Relaxed crystal structures

Hg4Te3S (P-43m), relaxed in r2SCAN+rVV10:
{"group": "P-43m", "cell": {"a": 6.37}, "sites": [["Hg", "4e", 0.2359, 0.2359, 0.2359], ["Te", "3c", 0, 0.5, 0.5], ["S", "1a", 0, 0, 0]]}

Hg4Te3Se (P-43m), relaxed in r2SCAN+rVV10:
{"group": "P-43m", "cell": {"a": 6.433}, "sites": [["Hg", "4e", 0.2421, 0.2421, 0.2421], ["Te", "3c", 0, 0.5, 0.5], ["Se", "1a", 0, 0, 0]]}

Hg4Te3Se (P-43m), relaxed in r2SCAN:
{"group": "P-43m", "cell": {"a": 6.479}, "sites": [["Hg", "4e", 0.2423, 0.2423, 0.2423], ["Te", "3c", 0, 0.5, 0.5], ["Se", "1a", 0, 0, 0]]}

Cd4Te3S (P-43m), relaxed in r2SCAN+rVV10:
{"group": "P-43m", "cell": {"a": 6.349}, "sites": [["Cd", "4e", 0.2347, 0.2347, 0.2347], ["Te", "3c", 0, 0.5, 0.5], ["S", "1a", 0, 0, 0]]}

Mg4Te3Se (P-43m), relaxed in r2SCAN+rVV10:
{"group": "P-43m", "cell": {"a": 6.309}, "sites": [["Mg", "4e", 0.2389, 0.2389, 0.2389], ["Te", "3c", 0, 0.5, 0.5], ["Se", "1a", 0, 0, 0]]}
